Relaxed structures: Zn0.3125Cd0.6875Se/Zn0.4375Mg0.5625S0.375Se0.625 on InP(001)

Each layer is strained to the substrate's lattice, and an alloy is one quasirandom cell.

Bulk Zn0.4375Mg0.5625S0.375Se0.625, strained in its (001) plane (9 Mg, 6 S, 10 Se and 7 Zn atoms), relaxed in r2SCAN+rVV10:
32
Lattice="8.3226 0 0 0 8.3226 0 0 0 10.8717" pbc="T T T"
Mg 4.212 4.167 0.546
Mg 8.305 4.166 0.647
Zn 4.133 8.318 0.624
Mg 0.041 0 0.706
S 2.165 8.317 1.946
Se 2.119 4.16 2.021
Se 6.155 0.006 2.065
Se 6.227 4.158 2.138
Mg 2.093 1.981 3.377
Mg 2.088 6.332 3.366
Zn 6.206 6.27 3.45
Zn 6.204 2.055 3.464
Se 8.269 1.996 4.815
Se 4.185 6.257 4.833
Se 8.275 6.31 4.787
Se 4.193 2.066 4.869
Mg 0.018 4.165 6.205
Zn 4.123 4.181 6.165
Zn 4.19 8.301 6.198
Zn 8.29 8.297 6.224
S 2.1 0.008 7.375
S 6.219 8.247 7.45
S 2.159 4.178 7.462
Se 6.141 4.221 7.556
Mg 2.192 2.062 8.733
Mg 2.185 6.294 8.741
Mg 6.164 1.966 8.808
Zn 6.153 6.342 8.827
Se 0.028 2.062 10.1
Se 8.286 6.27 10.074
S 4.158 1.988 10.205
S 4.21 6.343 10.171

A superlattice of the two layers (15 Cd, 14 Mg, 7 S, 41 Se and 19 Zn atoms), relaxed in r2SCAN:
96
Lattice="8.3226 0 0 0 8.3226 0 0 0 34.5736" pbc="T T T"
Zn 8.271 0.022 0.736
Zn 8.271 4.135 0.719
Zn 4.219 0.026 0.778
Cd 4.209 4.147 0.751
Se 2.075 0.003 2.017
Se 1.956 4.166 2.102
Se 6.254 0.094 2.193
Se 6.36 4.063 2.265
Cd 2.065 2.057 3.668
Zn 6.269 2.058 3.683
Cd 2.056 6.275 3.668
Cd 6.261 6.263 3.734
Se 4.264 2.083 5.131
Se 8.225 2.066 5.171
Se 0.03 6.235 5.331
Se 4.127 6.238 5.289
Cd 0.016 0.046 6.847
Cd 4.128 0.054 6.829
Cd 4.131 4.106 6.84
Cd 0.02 4.095 6.859
Se 6.236 0.006 8.396
Se 6.233 4.159 8.423
Se 2.066 0.115 8.497
Se 2.079 4.033 8.525
Zn 2.05 2.057 10.001
Cd 6.267 2.07 10.011
Cd 2.045 6.247 9.993
Cd 6.267 6.258 9.996
Se 4.048 1.978 11.427
Se 0.103 2.091 11.532
Se 4.164 6.349 11.56
Se 8.306 6.234 11.664
Zn 4.153 0.046 12.931
Zn 8.321 0.041 12.934
Cd 4.165 4.119 12.953
Zn 8.315 4.124 12.966
Se 2.078 0.019 14.261
Se 6.236 0.141 14.29
Se 6.34 4.045 14.444
Se 1.973 4.162 14.395
Cd 6.245 6.309 15.828
Cd 2.075 2.045 15.94
Zn 6.256 2.038 15.877
Cd 2.068 6.299 15.911
Se 4.29 2.009 17.386
Se 8.192 2.047 17.385
Se 4.182 6.322 17.486
Se 8.291 6.271 17.485
Mg 4.21 4.138 18.831
Mg 0.015 0.028 18.92
Zn 4.153 0.03 18.874
Mg 8.274 4.133 18.85
S 2.155 0.037 20.155
Se 2.084 4.127 20.239
Se 6.164 0.012 20.323
Se 6.236 4.153 20.395
Mg 2.101 6.333 21.546
Mg 2.104 1.988 21.635
Zn 6.219 2.056 21.723
Zn 6.218 6.269 21.7
Se 8.305 6.314 23.01
Se 8.284 2.004 23.071
Se 4.2 2.063 23.113
Se 4.175 6.256 23.054
Mg 0.036 4.181 24.446
Zn 4.127 4.183 24.4
Zn 4.188 8.295 24.439
Zn 8.296 8.295 24.462
S 2.102 8.316 25.619
S 2.168 4.165 25.7
S 6.219 8.249 25.688
Se 6.149 4.215 25.783
Mg 2.186 2.047 26.967
Mg 2.189 6.275 26.972
Mg 6.149 1.967 27.053
Zn 6.151 6.335 27.056
Se 0.025 2.068 28.331
Se 8.293 6.256 28.287
S 4.144 1.986 28.448
S 4.207 6.338 28.4
Mg 4.198 4.173 29.651
Zn 4.13 8.307 29.742
Mg 8.303 4.175 29.75
Mg 0.062 8.309 29.777
Se 2.115 4.187 31.127
S 2.15 8.298 31.061
Se 6.198 8.316 31.127
Se 6.222 4.165 31.222
Mg 2.089 1.998 32.445
Zn 6.243 2.045 32.516
Mg 2.085 6.328 32.521
Zn 6.244 6.275 32.536
Se 4.211 1.96 33.866
Se 8.276 2.065 33.908
Se 4.233 6.369 33.919
Se 8.251 6.255 33.964
